Relaxed point defects in Cu6SnWS8 (P-4m2)

Each is one defect in a periodic cell, named by the atoms that it adds and removes. Nearby atoms may have rearranged, and its site needn't be the most stable one. Unless it was free, the lattice is the bulk crystal's, which may come from another functional.

S in place of one Cu atom (Cu23S33Sn4W4, charge +1), loosely relaxed in r2SCAN:
64
Lattice="-7.5672 -7.5672 0 7.5672 -7.5672 0 0 -7.5672 10.472" pbc="T T T"
Cu -1.889 -13.27 0.04
Cu 1.882 -13.269 0.038
Cu -5.676 -9.477 0.04
Cu 5.663 -9.48 0.028
Cu -1.872 -5.687 0.062
Cu 1.851 -5.637 0.088
S 0.027 -9.046 0.669
S 3.743 -9.357 1.232
S -0.005 -13.474 1.33
S -3.759 -9.347 1.263
S -3.786 -5.782 1.273
S 3.786 -5.772 1.273
S -0.008 -5.831 1.406
S 0 -1.958 1.363
S 0.002 -10.111 2.404
W 0.012 -15.235 2.629
Cu 3.739 -7.57 2.647
Cu -0.01 -3.904 2.626
Sn -3.728 -11.352 2.679
Sn 3.756 -11.343 2.655
W 0.011 -7.769 2.686
Cu -3.73 -7.557 2.68
S -1.855 -15.222 3.874
S 1.874 -15.198 3.894
S 1.858 -7.581 3.932
S -5.774 -11.388 4.002
S 5.776 -11.381 4.014
S -1.834 -7.593 3.951
S -1.799 -11.373 4.147
S 1.842 -11.348 4.148
Cu 1.852 -17.063 5.233
Cu -1.887 -13.354 5.196
Cu 1.885 -13.308 5.198
Cu -1.904 -5.699 5.248
Cu 1.877 -5.692 5.246
Cu -1.877 -17.052 5.258
Cu -1.96 -9.466 5.322
Cu 1.907 -9.436 5.324
S -3.777 -13.384 6.441
S 3.777 -13.379 6.472
S -0.007 -13.294 6.524
S -3.843 -9.364 6.523
S 3.814 -9.367 6.515
S 0.001 -16.997 6.601
S -0.014 -9.417 6.62
S -0.007 -5.759 6.573
Cu -0.004 -18.963 7.831
W 0.002 -15.116 7.814
Sn -3.739 -11.401 7.84
Cu -0.003 -11.406 7.848
Cu -3.819 -15.126 7.876
Cu 3.831 -15.132 7.903
Sn 3.771 -11.383 7.864
W 0 -7.579 7.894
S -1.858 -15.041 9.061
S 1.854 -14.99 9.053
S -1.777 -18.965 9.226
S 1.804 -18.99 9.193
S -5.712 -15.161 9.153
S 5.728 -15.159 9.176
S 1.777 -11.35 9.248
S -1.77 -11.37 9.254
Cu 2.076 -16.986 10.173
Cu -2.057 -16.997 10.276

S in place of one W atom (Cu24S33Sn4W3, charge -2), loosely relaxed in r2SCAN:
64
Lattice="-7.5672 -7.5672 0 7.5672 -7.5672 0 0 -7.5672 10.472" pbc="T T T"
Cu 1.833 -13.25 0.009
Cu 1.824 -1.875 0.021
Cu -1.835 -13.225 0.056
Cu -1.848 -1.896 0.054
S -3.805 -9.351 1.238
S 3.774 -9.357 1.237
S -3.796 -5.761 1.224
S 3.78 -5.762 1.227
S -0.001 -2.144 1.244
S 0.012 -13.006 1.253
S -0.02 -9.358 1.297
S -0.017 -5.792 1.288
Cu 0.012 -3.914 2.549
Sn -3.79 -11.346 2.631
Cu 0.011 -11.25 2.571
Sn 3.785 -11.347 2.635
W 0.006 -7.57 2.629
Cu -3.929 -7.539 2.633
Cu 3.944 -7.548 2.63
S -0.026 -15.134 2.687
S 1.908 -7.57 3.837
S 1.756 -15.144 3.937
S -1.885 -7.558 3.861
S -1.775 -15.128 3.961
S -5.796 -11.381 4.016
S 5.802 -11.371 4.001
S -1.775 -11.335 4.003
S 1.778 -11.325 4.022
Cu -1.89 -17.008 5.215
Cu 1.828 -17.013 5.221
Cu -1.893 -13.258 5.232
Cu 1.832 -13.274 5.212
Cu 5.644 -13.273 5.237
Cu -1.914 -9.421 5.211
Cu 1.85 -9.402 5.233
Cu 1.848 -5.737 5.229
S -3.812 -9.338 6.446
S -3.797 -13.359 6.466
S 3.744 -13.366 6.46
S 3.778 -9.333 6.464
S -0.014 -16.963 6.607
S -0.006 -13.327 6.601
S -0.028 -9.418 6.555
S -0.026 -5.737 6.55
Cu 0.001 -18.939 7.817
Cu -0.001 -11.377 7.818
Sn -3.788 -11.341 7.817
Sn 3.78 -11.347 7.817
Cu -3.791 -15.124 7.903
W 0.01 -15.142 7.909
Cu 3.811 -15.135 7.892
W -0.012 -7.576 7.856
S -5.746 -15.136 9.124
S 1.888 -15.125 9.148
S -1.797 -18.925 9.19
S 1.795 -18.918 9.196
S -1.861 -15.138 9.154
S 5.73 -15.132 9.159
S -1.799 -11.336 9.191
S 1.796 -11.335 9.194
Cu -1.916 -13.233 10.445
Cu -1.928 -17.033 10.451
Cu 1.875 -17.017 10.455
Cu 1.877 -13.23 10.457

S in place of one W atom (Cu24S33Sn4W3, charge -1, atomic moments summing to 0.8 μB), loosely relaxed in r2SCAN:
64
Lattice="-7.5672 -7.5672 0 7.5672 -7.5672 0 0 -7.5672 10.472" pbc="T T T"
Cu -1.854 -13.229 0.043
Cu 1.852 -13.243 0.013
Cu 1.862 -5.685 0.007
Cu -1.872 -1.908 0.029
Cu 1.854 -1.908 0.014
S 0.005 -13.102 1.206
S -3.791 -9.362 1.235
S 3.77 -9.353 1.241
S -3.786 -5.76 1.232
S 3.776 -5.768 1.237
S -0.005 -2.07 1.174
S -0.013 -9.399 1.333
S -0.023 -5.742 1.327
Cu -0.005 -3.791 2.55
Cu -0.002 -11.372 2.559
Sn -3.787 -11.348 2.633
Sn 3.782 -11.342 2.634
Cu -3.959 -7.553 2.609
W 0.003 -7.568 2.611
Cu 3.951 -7.552 2.636
S -0.029 -15.13 2.787
S -1.879 -7.559 3.848
S 1.888 -7.565 3.842
S -1.764 -15.14 3.994
S 1.753 -15.134 3.97
S -5.801 -11.371 4.001
S 5.797 -11.362 3.999
S -1.771 -11.348 3.999
S 1.77 -11.326 4.008
Cu 1.846 -17.023 5.218
Cu -1.905 -13.251 5.243
Cu 1.848 -13.251 5.22
Cu 5.672 -9.467 5.248
Cu -1.905 -9.425 5.201
Cu 1.863 -9.409 5.227
Cu -1.92 -5.705 5.226
Cu 1.841 -5.718 5.222
S -3.803 -9.344 6.44
S -3.807 -13.347 6.465
S 3.754 -13.347 6.458
S -0.02 -9.422 6.544
S 3.775 -9.331 6.477
S -0.029 -5.723 6.546
S -0.003 -16.96 6.612
S -0.008 -13.323 6.602
Cu -0.002 -18.932 7.821
Cu 0.001 -11.376 7.815
Sn -3.791 -11.334 7.823
Sn 3.786 -11.348 7.827
W -0.009 -7.574 7.832
Cu -3.784 -15.111 7.895
W 0.006 -15.139 7.913
Cu 3.813 -15.13 7.86
S -5.747 -15.139 9.104
S 1.892 -15.125 9.139
S 5.728 -15.134 9.124
S -1.793 -18.919 9.206
S 1.788 -18.913 9.212
S -1.861 -15.129 9.158
S 1.792 -11.36 9.204
S -1.798 -11.341 9.187
Cu -1.906 -17.019 10.459
Cu 1.865 -17.007 10.464
Cu -1.908 -13.23 10.451

S in place of one Sn atom (Cu24S33Sn3W4, charge +1, atomic moments summing to 0.8 μB), loosely relaxed in r2SCAN:
64
Lattice="-7.5672 -7.5672 0 7.5672 -7.5672 0 0 -7.5672 10.472" pbc="T T T"
Cu -5.723 -9.409 0.002
Cu 1.845 -5.65 0.014
Cu 1.934 -13.169 0.13
Cu -1.971 -5.603 0.099
S 3.76 -9.051 1.053
S -3.791 -9.332 1.222
S 3.78 -5.747 1.214
S 0.01 -9.419 1.319
S -0.054 -1.859 1.32
S -0.023 -13.329 1.351
S -0.019 -5.749 1.355
S -3.788 -5.69 1.489
W 0.005 -15.174 2.624
Cu 0.059 -11.371 2.614
Sn -3.774 -11.329 2.608
W 0.038 -7.597 2.628
Cu 3.886 -7.521 2.621
Cu -0.079 -3.798 2.636
S 3.793 -11.5 2.722
Cu -3.734 -7.6 2.674
S -1.817 -15.162 3.924
S 1.849 -15.196 3.881
S 1.933 -11.467 3.896
S 5.668 -11.444 3.945
S -1.788 -7.605 3.921
S 1.904 -7.605 3.869
S -1.738 -11.366 3.987
S -5.815 -11.35 3.975
Cu 1.937 -9.561 5.141
Cu -1.906 -13.261 5.237
Cu 1.879 -13.303 5.218
Cu 5.607 -9.545 5.171
Cu 1.871 -5.693 5.193
Cu 1.837 -17.054 5.283
Cu -1.887 -9.488 5.268
Cu -1.897 -5.708 5.256
S -3.802 -13.33 6.46
S -0.005 -13.292 6.545
S 3.773 -13.333 6.486
S -3.796 -9.361 6.483
S 0.057 -9.428 6.545
S 3.769 -9.357 6.489
S -0.069 -16.993 6.565
S 0.017 -5.731 6.552
Cu 0.015 -18.949 7.827
W -0.068 -15.131 7.84
Cu -0.003 -11.373 7.824
W 0.073 -7.572 7.839
Cu -3.787 -15.106 7.881
Cu 3.776 -15.121 7.863
Sn -3.78 -11.354 7.861
Sn 3.777 -11.343 7.88
S 5.776 -15.089 9.049
S 1.791 -15.088 9.063
S -1.763 -18.901 9.221
S -5.686 -15.051 9.182
S -1.88 -15.063 9.179
S -1.776 -11.329 9.241
S 1.765 -11.326 9.248
S 1.786 -18.909 9.251
Cu 1.912 -16.973 10.426
Cu 5.594 -16.961 10.41
Cu 5.676 -13.227 10.449
Cu -1.888 -16.99 10.45

Cu in place of one S atom (Cu25S31Sn4W4, charge +1), loosely relaxed in r2SCAN:
64
Lattice="-7.5672 -7.5672 0 7.5672 -7.5672 0 0 -7.5672 10.472" pbc="T T T"
Cu 5.643 -9.468 0.005
Cu -5.698 -9.448 0.046
Cu -1.927 -5.659 0.008
Cu 1.888 -5.701 0.036
S -3.756 -9.343 1.235
S 3.826 -5.775 1.233
S 0.052 -13.288 1.303
S 0.036 -9.41 1.296
S 3.778 -9.398 1.273
S -0.021 -5.753 1.319
S -3.793 -5.722 1.272
S -0.031 -1.831 1.339
Cu -0.202 -11.352 2.428
W 0.038 -15.132 2.609
Sn -3.743 -11.341 2.605
W 0.036 -7.571 2.604
Cu 3.882 -7.577 2.607
Cu -3.675 -7.53 2.607
Cu -0.006 -3.808 2.555
Sn 3.539 -11.345 2.797
S 1.933 -15.152 3.817
S 1.925 -7.538 3.825
S -1.79 -15.127 3.892
S 5.755 -11.346 3.922
S -1.786 -7.573 3.893
S -5.766 -11.342 3.959
S -1.717 -11.344 4.041
Cu 1.505 -11.35 4.305
Cu 1.879 -17.008 5.211
Cu -1.917 -13.27 5.233
Cu 5.719 -9.471 5.177
Cu -1.925 -9.423 5.234
Cu -1.872 -5.658 5.174
Cu 1.863 -5.674 5.213
Cu 1.85 -13.638 5.462
Cu 1.858 -9.067 5.46
S 3.826 -9.387 6.449
S -3.796 -13.338 6.464
S 3.814 -13.312 6.452
S -3.794 -9.343 6.477
S 0.012 -16.967 6.567
S -0.036 -13.249 6.558
S -0.033 -9.46 6.557
S -0.008 -5.753 6.552
Cu 0.012 -18.944 7.79
Cu -3.769 -15.143 7.847
W 0.011 -15.125 7.85
Cu 3.794 -15.1 7.868
Cu 0.044 -11.365 7.854
Sn -3.769 -11.342 7.857
Sn 3.786 -11.344 7.896
W 0.011 -7.585 7.851
S -5.708 -15.154 9.118
S -1.832 -15.113 9.116
S 1.851 -15.136 9.126
S 5.74 -15.146 9.123
S -1.746 -18.914 9.207
S 1.779 -18.926 9.203
S -1.759 -11.348 9.212
S 1.791 -11.353 9.27
Cu -1.879 -17.004 10.443
Cu -5.639 -13.256 10.443
Cu -1.852 -20.82 10.455
Cu 1.927 -17.039 10.45

Cu in place of one W atom (Cu25S32Sn4W3, charge -1), loosely relaxed in r2SCAN:
64
Lattice="-7.5672 -7.5672 0 7.5672 -7.5672 0 0 -7.5672 10.472" pbc="T T T"
Cu -1.802 -13.228 0.079
Cu 1.827 -13.223 0.078
Cu -1.792 -1.9 0.073
Cu 1.827 -1.913 0.087
S -3.764 -9.356 1.231
S 3.784 -9.354 1.196
S -3.769 -5.782 1.241
S 3.782 -5.787 1.213
S -0.009 -9.423 1.329
S -0.01 -5.712 1.319
S 0.006 -13.293 1.362
S 0.008 -1.841 1.366
Sn -3.78 -11.362 2.621
Cu -0.007 -11.402 2.566
Sn 3.792 -11.333 2.618
W 0.019 -7.566 2.599
Cu -0.013 -3.749 2.554
Cu 0.004 -15.133 2.703
Cu -3.849 -7.57 2.665
Cu 3.856 -7.574 2.656
S -1.885 -15.13 3.89
S 1.916 -15.143 3.918
S -1.809 -7.569 3.879
S 1.864 -7.564 3.864
S -5.793 -11.37 3.999
S -1.766 -11.357 4.005
S 1.781 -11.326 4.003
S 5.803 -11.341 4.007
Cu -1.934 -13.302 5.164
Cu 1.88 -13.283 5.154
Cu 5.644 -13.247 5.232
Cu -1.923 -9.456 5.229
Cu -5.686 -9.427 5.172
Cu 5.634 -9.39 5.161
Cu 1.842 -9.422 5.273
Cu 1.882 -5.702 5.272
S -0.007 -16.929 6.547
S -0.004 -13.355 6.536
S -3.767 -13.347 6.496
S 3.76 -13.347 6.482
S -3.799 -9.361 6.485
S 3.782 -9.348 6.48
S -0.028 -9.444 6.574
S -0.01 -5.692 6.556
Cu 0.003 -18.849 7.809
Cu 0.009 -11.453 7.794
W 0.025 -7.565 7.834
Cu -3.87 -15.13 7.908
W 0.009 -15.137 7.882
Cu 3.82 -15.134 7.875
Sn -3.771 -11.349 7.864
Sn 3.795 -11.344 7.859
S -1.868 -15.115 9.12
S 1.882 -15.129 9.136
S 5.773 -15.137 9.099
S -1.761 -18.94 9.23
S 1.78 -18.942 9.227
S -5.751 -15.136 9.176
S -1.754 -11.309 9.212
S 1.778 -11.319 9.225
Cu -1.885 -17.006 10.429
Cu -1.895 -13.217 10.438
Cu 1.865 -17.024 10.452
Cu 1.87 -13.235 10.456

Cu in place of one Sn atom (Cu25S32Sn3W4, charge -1), loosely relaxed in r2SCAN:
64
Lattice="-7.5672 -7.5672 0 7.5672 -7.5672 0 0 -7.5672 10.472" pbc="T T T"
Cu 1.944 -9.456 0.015
Cu 5.56 -9.461 0.016
Cu -5.63 -5.665 0.015
Cu -1.999 -5.661 0.027
Cu 1.877 -5.689 0.014
Cu 5.663 -5.697 0.016
Cu 1.869 -1.882 0.01
S 0.009 -13.307 1.342
S 3.761 -9.457 1.302
S 0.004 -9.413 1.338
S -3.788 -9.319 1.259
S 3.779 -5.808 1.267
S -0.024 -5.737 1.337
S -3.808 -5.642 1.305
S -0.033 -1.824 1.341
W 0.02 -15.136 2.624
Cu 0.064 -11.368 2.643
Sn -3.8 -11.345 2.645
Cu 3.721 -11.327 2.602
W 0.026 -7.576 2.621
Cu 3.823 -7.636 2.611
Cu -3.752 -7.47 2.595
Cu -0.088 -3.79 2.625
S -1.821 -15.142 3.913
S 1.875 -15.115 3.891
S 1.871 -11.359 3.943
S 5.649 -11.348 3.882
S 1.88 -7.592 3.905
S -1.828 -7.548 3.897
S -5.836 -11.343 3.989
S -1.764 -11.337 3.972
Cu 1.851 -17.012 5.243
Cu -1.889 -13.233 5.219
Cu 1.908 -13.193 5.219
Cu 5.662 -13.169 5.161
Cu 1.893 -9.528 5.218
Cu 5.661 -9.532 5.164
Cu -1.888 -9.436 5.212
Cu 1.856 -5.681 5.236
S -3.785 -13.34 6.46
S 3.804 -13.341 6.479
S -3.784 -9.358 6.457
S 3.796 -9.361 6.472
S -0.046 -16.975 6.579
S 0.013 -13.316 6.561
S 0.007 -9.413 6.578
S -0.043 -5.741 6.562
Cu -0.012 -18.943 7.827
Cu 0.002 -11.384 7.818
Cu -3.74 -15.133 7.866
W 0.026 -15.14 7.865
Cu 3.825 -15.131 7.87
Sn -3.778 -11.347 7.859
Sn 3.788 -11.338 7.857
W 0.025 -7.571 7.865
S -5.678 -15.126 9.128
S 1.887 -15.135 9.123
S -1.78 -18.923 9.248
S 1.77 -18.909 9.216
S 5.749 -15.153 9.155
S -1.818 -15.105 9.151
S 1.783 -11.352 9.24
S -1.765 -11.348 9.222
Cu -1.908 -17.002 10.463

Cu in place of one Sn atom (Cu25S32Sn3W4, charge -2, atomic moments summing to 0.9 μB), loosely relaxed in r2SCAN:
64
Lattice="-7.5672 -7.5672 0 7.5672 -7.5672 0 0 -7.5672 10.472" pbc="T T T"
Cu 5.57 -9.454 0.02
Cu 1.932 -9.441 0.027
Cu -5.638 -5.669 0.018
Cu -1.992 -5.66 0.034
Cu 1.868 -5.692 0.011
Cu 5.666 -5.7 0.021
Cu 1.864 -1.872 0.007
S 0.006 -13.296 1.338
S 3.764 -9.453 1.304
S -0.003 -9.409 1.34
S -3.789 -9.335 1.257
S 3.776 -5.792 1.265
S -3.807 -5.65 1.305
S -0.023 -5.741 1.338
S -0.029 -1.836 1.338
W 0.018 -15.135 2.625
Cu 0.072 -11.363 2.644
Sn -3.789 -11.345 2.636
Cu 3.732 -11.332 2.605
W 0.027 -7.576 2.623
Cu 3.811 -7.628 2.605
Cu -3.755 -7.48 2.591
Cu -0.074 -3.798 2.629
S -1.828 -15.139 3.906
S 1.873 -15.12 3.892
S 1.875 -11.358 3.949
S 5.666 -11.352 3.888
S 1.868 -7.595 3.901
S -1.823 -7.549 3.884
S -5.819 -11.344 3.989
S -1.757 -11.338 3.974
Cu 1.852 -17.011 5.247
Cu -1.887 -13.235 5.224
Cu 1.892 -13.197 5.218
Cu 5.654 -13.175 5.166
Cu 1.878 -9.529 5.225
Cu 5.656 -9.531 5.164
Cu -1.885 -9.433 5.209
Cu 1.853 -5.688 5.231
S -3.788 -13.331 6.462
S 3.796 -13.345 6.485
S -3.779 -9.364 6.461
S 3.792 -9.353 6.477
S -0.043 -5.737 6.549
S -0.046 -16.987 6.567
S 0.012 -13.312 6.559
S 0.003 -9.411 6.575
Cu -0.006 -18.948 7.828
Cu 0.004 -11.381 7.816
Cu -3.747 -15.122 7.871
W 0.019 -15.146 7.861
Cu 3.827 -15.135 7.874
Sn -3.776 -11.346 7.867
Sn 3.793 -11.344 7.852
W 0.023 -7.566 7.859
S -5.685 -15.12 9.124
S 1.885 -15.138 9.12
S 5.754 -15.148 9.149
S -1.776 -18.925 9.247
S 1.775 -18.903 9.223
S -1.82 -15.107 9.15
S -1.762 -11.345 9.224
S 1.786 -11.35 9.239
Cu -1.903 -17.003 10.467

W in place of one S atom (Cu24S31Sn4W5, charge +2), relaxed in r2SCAN:
64
Lattice="-7.5672 -7.5672 0 7.5672 -7.5672 0 0 -7.5672 10.472" pbc="T T T"
Cu 1.975 -9.538 0.027
Cu -5.726 -9.41 0.005
Cu -5.593 -5.621 0.023
Cu 5.568 -9.481 0.076
Cu -1.994 -5.654 0.076
S -3.761 -9.311 1.184
S 3.812 -5.806 1.184
S 0.029 -13.32 1.288
S 0.026 -9.384 1.288
S -0.054 -5.727 1.341
S -0.064 -1.848 1.349
S 3.728 -9.491 1.423
S -3.838 -5.625 1.415
Cu 0.182 -11.353 2.418
Sn -4.007 -11.342 2.474
W 0.019 -15.14 2.612
W 0.018 -7.562 2.612
Cu 3.843 -7.569 2.579
Cu -3.716 -7.536 2.576
Cu -0.2 -3.797 2.635
Sn 3.296 -11.345 3.096
S 1.899 -15.194 3.836
S 1.895 -7.506 3.841
S -1.813 -15.127 3.898
S -1.812 -7.575 3.903
S -1.443 -11.355 4.017
S -5.913 -11.347 3.981
S 5.626 -11.35 4.048
Cu 2.053 -13.246 5.025
Cu 2.059 -9.462 5.022
Cu -1.86 -17.004 5.242
Cu 1.848 -17.046 5.239
Cu -1.808 -13.242 5.239
Cu -1.813 -9.469 5.235
Cu -1.873 -5.691 5.247
Cu 1.855 -5.648 5.237
W 0.428 -11.353 5.322
S -3.747 -13.318 6.394
S -3.751 -9.379 6.392
S 3.787 -13.359 6.472
S 3.796 -9.334 6.469
S 0 -16.975 6.581
S 0.073 -13.337 6.563
S 0.071 -9.372 6.563
S -0.001 -5.745 6.569
Cu -0.007 -18.945 7.819
Sn -3.767 -11.347 7.823
Cu 3.751 -15.166 7.85
Cu -3.81 -15.09 7.851
W 0.064 -15.144 7.897
Cu -0.052 -11.363 7.873
Sn 3.784 -11.345 7.864
W 0.055 -7.567 7.895
S 5.704 -15.197 9.104
S -1.857 -15.073 9.101
S -1.774 -18.916 9.223
S 1.8 -18.927 9.188
S 1.89 -15.2 9.181
S -5.679 -15.081 9.169
S -1.808 -11.351 9.26
S 1.767 -11.345 9.271
Cu -1.875 -16.957 10.388
Cu 5.701 -13.307 10.389
Cu 1.855 -13.284 10.467

W in place of one S atom (Cu24S31Sn4W5, charge +4), loosely relaxed in r2SCAN:
64
Lattice="-7.5672 -7.5672 0 7.5672 -7.5672 0 0 -7.5672 10.472" pbc="T T T"
Cu 1.774 -13.363 0.009
Cu 5.537 -9.486 0.017
Cu 1.76 -1.785 0.024
Cu 1.806 -9.443 0.06
Cu 1.809 -5.672 0.074
S -0.134 -13.251 1.242
S 3.718 -9.344 1.345
S 3.73 -5.786 1.338
S -0.139 -1.9 1.268
S -0.042 -9.461 1.426
S -3.978 -9.298 1.447
S -3.983 -5.822 1.442
S -0.055 -5.695 1.412
Cu -2.449 -7.55 1.771
W 0.14 -15.139 2.48
Cu -0.049 -11.471 2.638
Cu -0.05 -3.721 2.635
W -5.018 -7.553 2.727
W 0.158 -7.576 2.656
Sn -3.816 -11.452 2.831
Sn 3.75 -11.247 2.836
Cu 4.054 -7.556 2.754
S -1.609 -15.13 4.032
S -1.656 -7.569 3.968
S 1.976 -7.566 3.961
S 1.707 -11.575 4.087
S 5.807 -11.37 4.094
S -1.758 -11.326 4.095
S -5.865 -11.117 4.083
Cu 1.873 -16.417 4.865
Cu 1.865 -13.847 4.865
Cu 1.782 -9.541 5.214
Cu 1.801 -5.583 5.206
Cu -1.851 -16.996 5.297
Cu -1.855 -13.262 5.305
Cu 5.607 -13.252 5.346
Cu -1.949 -9.445 5.349
S 3.647 -13.407 6.434
S -3.836 -13.317 6.416
S 3.729 -9.366 6.412
S -3.912 -9.286 6.437
S 0.054 -16.934 6.635
S 0.056 -13.336 6.63
S -0.037 -9.462 6.624
S -0.033 -5.668 6.608
Cu -3.82 -15.118 7.775
Sn 3.68 -11.361 7.793
Sn -3.894 -11.327 7.803
W -0.056 -7.565 7.821
Cu -0.061 -18.857 7.946
W 0.018 -15.135 7.944
Cu 3.881 -15.124 7.892
Cu -0.056 -11.429 7.944
S -5.743 -15.147 9.02
S -1.934 -15.136 9.113
S -1.923 -18.886 9.248
S 1.904 -15.122 9.189
S 5.719 -15.148 9.181
S -1.922 -11.377 9.244
S 1.745 -18.953 9.316
S 1.752 -11.311 9.31
Cu -1.85 -16.96 10.471
Cu -1.875 -13.305 10.468
Cu 5.543 -13.228 10.469

W in place of one S atom (Cu24S31Sn4W5, charge -2), loosely relaxed in r2SCAN:
64
Lattice="-7.5672 -7.5672 0 7.5672 -7.5672 0 0 -7.5672 10.472" pbc="T T T"
Cu 1.943 -9.555 0.054
Cu -5.665 -9.461 0.084
Cu -1.895 -5.788 0.136
Cu -5.604 -5.696 0.082
Cu -1.859 -9.374 0.16
S 3.905 -5.827 1.144
S 3.912 -9.379 1.193
S 0.099 -5.786 1.295
S 0.083 -9.448 1.378
S -3.782 -9.297 1.437
S 0.091 -13.366 1.503
S -3.769 -5.923 1.477
S 0.064 -1.837 1.497
Sn -3.645 -11.452 2.596
Sn 3.928 -11.334 2.623
W 0.177 -7.584 2.632
Cu 3.77 -7.601 2.583
Cu 0.093 -3.901 2.573
Cu 0.096 -11.352 2.674
Cu -4.682 -7.615 2.894
W -0.057 -15.173 3.019
Cu -6.164 -9.578 3.606
Cu 1.458 -13.276 3.728
S -1.592 -7.435 3.911
S -2.054 -15.105 4.049
S -5.623 -11.673 3.959
S 5.909 -11.351 4.029
S 1.962 -11.162 4.022
S 1.971 -7.578 3.979
S -1.714 -11.338 4.075
Cu -2.069 -9.339 5.072
Cu -1.899 -17.038 5.265
W 1.236 -15.258 5.288
Cu 5.702 -13.187 5.332
Cu -1.842 -13.224 5.374
Cu -5.572 -13.357 5.517
Cu 1.866 -9.385 5.471
S -4.244 -8.546 5.523
S 0.216 -13.37 6.535
S 3.817 -13.176 6.541
S 0.086 -16.984 6.562
S -0.127 -9.44 6.575
S 3.838 -9.309 6.606
S 0.036 -5.752 6.65
S -3.67 -13.232 6.685
Cu 3.731 -15.138 7.694
Sn -3.595 -10.937 7.778
Cu 0.154 -18.926 7.909
W 0.107 -15.171 7.934
Cu 0.051 -11.403 7.856
W 0.009 -7.617 7.898
Cu -3.802 -15.057 8
Sn 3.912 -11.299 7.983
S -1.818 -15.162 9.128
S 5.696 -15.197 9.092
S -5.74 -15.154 9.216
S 1.966 -15.224 9.177
S 1.947 -18.988 9.261
S -1.632 -18.855 9.346
S -1.667 -11.485 9.338
S 1.856 -11.331 9.262
Cu 1.962 -13.279 10.429
Cu -1.706 -20.878 10.453
Cu -1.723 -9.513 10.469

W in place of one S atom (Cu24S31Sn4W5, charge +1, atomic moments summing to 0.8 μB), loosely relaxed in r2SCAN:
64
Lattice="-7.5672 -7.5672 0 7.5672 -7.5672 0 0 -7.5672 10.472" pbc="T T T"
Cu 1.952 -13.197 0.031
Cu 1.953 -9.538 0.03
Cu -5.725 -9.392 0.006
Cu 5.588 -9.441 0.056
Cu -1.983 -5.673 0.079
S -3.771 -9.311 1.174
S 3.796 -5.809 1.169
S 0.015 -13.281 1.303
S 0.015 -9.425 1.303
S -0.048 -5.76 1.338
S -0.059 -1.823 1.35
S 3.743 -9.453 1.379
S -3.831 -5.662 1.385
Cu 0.1 -11.358 2.519
Sn -3.866 -11.343 2.477
W 0.015 -15.119 2.61
W 0.019 -7.592 2.611
Cu 3.839 -7.562 2.595
Cu -3.725 -7.545 2.594
Cu -0.14 -3.808 2.594
Sn 3.312 -11.337 3.015
S 1.891 -15.164 3.835
S 1.891 -7.54 3.842
S -1.818 -15.126 3.903
S -5.842 -11.351 3.916
S -1.816 -7.576 3.9
S 5.656 -11.356 3.983
S -1.54 -11.35 4.106
Cu 2.054 -13.2 5.01
Cu 2.06 -9.504 5.019
Cu -1.86 -17.037 5.22
Cu -5.725 -9.488 5.191
Cu -1.864 -5.672 5.23
Cu 1.879 -5.645 5.191
Cu -1.809 -13.278 5.293
Cu -1.827 -9.423 5.288
W 0.348 -11.352 5.413
S -3.764 -13.319 6.417
S -3.787 -9.373 6.408
S 3.793 -13.348 6.458
S 3.804 -9.343 6.458
S 0.022 -5.725 6.535
S 0.006 -16.992 6.558
S 0.092 -13.355 6.571
S 0.08 -9.356 6.576
Cu -0.013 -18.945 7.803
Cu -3.815 -15.1 7.846
Cu 3.741 -15.15 7.844
Sn -3.776 -11.343 7.843
W 0.057 -15.161 7.894
Cu -0.021 -11.376 7.937
Sn 3.793 -11.343 7.858
W 0.055 -7.545 7.888
S 5.694 -15.173 9.089
S -1.868 -15.083 9.101
S -1.773 -18.916 9.218
S 1.784 -18.933 9.199
S 1.887 -15.206 9.179
S -5.678 -15.076 9.167
S -1.805 -11.348 9.277
S 1.793 -11.34 9.296
Cu -1.878 -16.964 10.395
Cu 5.694 -13.301 10.397
Cu 1.846 -13.297 10.46

W in place of one S atom (Cu24S31Sn4W5, charge +3, atomic moments summing to 0.9 μB), loosely relaxed in r2SCAN:
64
Lattice="-7.5672 -7.5672 0 7.5672 -7.5672 0 0 -7.5672 10.472" pbc="T T T"
Cu 1.753 -13.385 0.04
Cu 5.544 -9.484 0.026
Cu -1.862 -9.385 0.007
Cu 1.751 -1.784 0.028
Cu 1.805 -9.457 0.068
Cu 1.823 -5.659 0.065
S -0.154 -13.224 1.255
S 3.716 -9.343 1.337
S 3.729 -5.787 1.333
S -0.132 -1.913 1.281
S -0.047 -9.44 1.421
S -3.977 -9.303 1.44
S -3.972 -5.811 1.435
S -0.044 -5.703 1.405
Cu -2.445 -7.55 1.798
W 0.154 -15.126 2.44
Cu -0.028 -11.422 2.639
Cu -0.03 -3.754 2.64
W -5.01 -7.551 2.717
W 0.168 -7.568 2.664
Cu 4.088 -7.566 2.739
Sn -3.803 -11.445 2.821
Sn 3.761 -11.241 2.835
S -1.573 -15.132 4.004
S -1.638 -7.573 3.983
S 1.999 -7.562 3.961
S 1.715 -11.57 4.09
S 5.815 -11.367 4.09
S -1.752 -11.334 4.084
S -5.849 -11.123 4.078
Cu 1.852 -16.419 4.846
Cu 1.848 -13.849 4.857
Cu 1.792 -9.532 5.222
Cu 1.806 -5.583 5.211
Cu -1.847 -16.985 5.298
Cu -1.858 -13.276 5.297
Cu 5.608 -13.251 5.34
Cu -1.964 -9.462 5.34
S 3.647 -13.412 6.428
S -3.83 -13.314 6.425
S 3.74 -9.376 6.421
S -3.928 -9.298 6.421
S 0.04 -16.926 6.644
S 0.034 -13.338 6.637
S -0.044 -9.451 6.62
S -0.034 -5.679 6.619
Cu -3.819 -15.124 7.78
Sn 3.677 -11.371 7.794
Sn -3.9 -11.326 7.811
W -0.072 -7.566 7.84
Cu -0.062 -18.854 7.944
Cu 3.846 -15.148 7.887
Cu -0.068 -11.422 7.94
W 0.012 -15.13 7.965
S -5.742 -15.144 9.023
S -1.945 -15.134 9.116
S -1.925 -18.873 9.243
S 1.896 -15.133 9.197
S 5.695 -15.147 9.178
S -1.923 -11.378 9.249
S 1.737 -18.97 9.324
S 1.742 -11.307 9.301
Cu -1.874 -13.306 10.471
Cu 5.533 -13.219 10.455
